Relaxed structures from a DFT study of the gas-phase oxidative addition Ir(acac)(CO) + NH3 → IrH(acac)(NH2)(CO); acac: acetylacetonate

They can include metastable forms and fragments. Learned potentials proposed many of the starting structures.

A free molecule (6 C, 10 H, 1 Ir, 1 N and 3 O atoms, singlet), relaxed in ωB97X-D3(BJ):
21
pbc="F F F"
Ir -1.585 0.004 0.902
C 0.324 -1.475 -2.745
H 0.176 -2.555 -2.587
H 1.313 -1.306 -3.191
H -0.459 -1.137 -3.441
C 0.154 -0.761 -1.425
O -0.996 -0.877 -0.909
C 1.251 -0.059 -0.877
H 2.17 -0.049 -1.463
C 1.292 0.569 0.372
C 2.573 1.209 0.843
H 3.385 1.113 0.111
H 2.877 0.742 1.793
H 2.387 2.275 1.048
O 0.328 0.66 1.209
C -3.33 -0.54 0.694
O -4.42 -0.861 0.553
H -1.882 1.147 -0.096
N -1.792 0.37 2.792
H -1.087 0.989 3.177
H -2.68 0.541 3.241

The reactants' complex (6 C, 10 H, 1 Ir, 1 N and 3 O atoms, singlet), relaxed in ωB97X-D3(BJ):
21
pbc="F F F"
Ir 0.524 1.48 0.719
C -2.376 -1.586 1.549
H -2.686 -2.497 1.02
H -3.242 -0.917 1.668
H -2.028 -1.854 2.559
C -1.274 -0.847 0.829
O -0.919 0.233 1.389
C -0.742 -1.391 -0.362
H -1.169 -2.334 -0.705
C 0.278 -0.835 -1.138
C 0.738 -1.541 -2.391
H 0.606 -0.869 -3.253
H 1.814 -1.76 -2.307
H 0.191 -2.475 -2.572
O 0.892 0.262 -0.888
C 0.289 2.631 2.099
O 0.163 3.383 2.97
N 2.038 2.601 -0.164
H 2.857 2.704 0.428
H 2.31 2.082 -0.998
H 1.736 3.528 -0.45
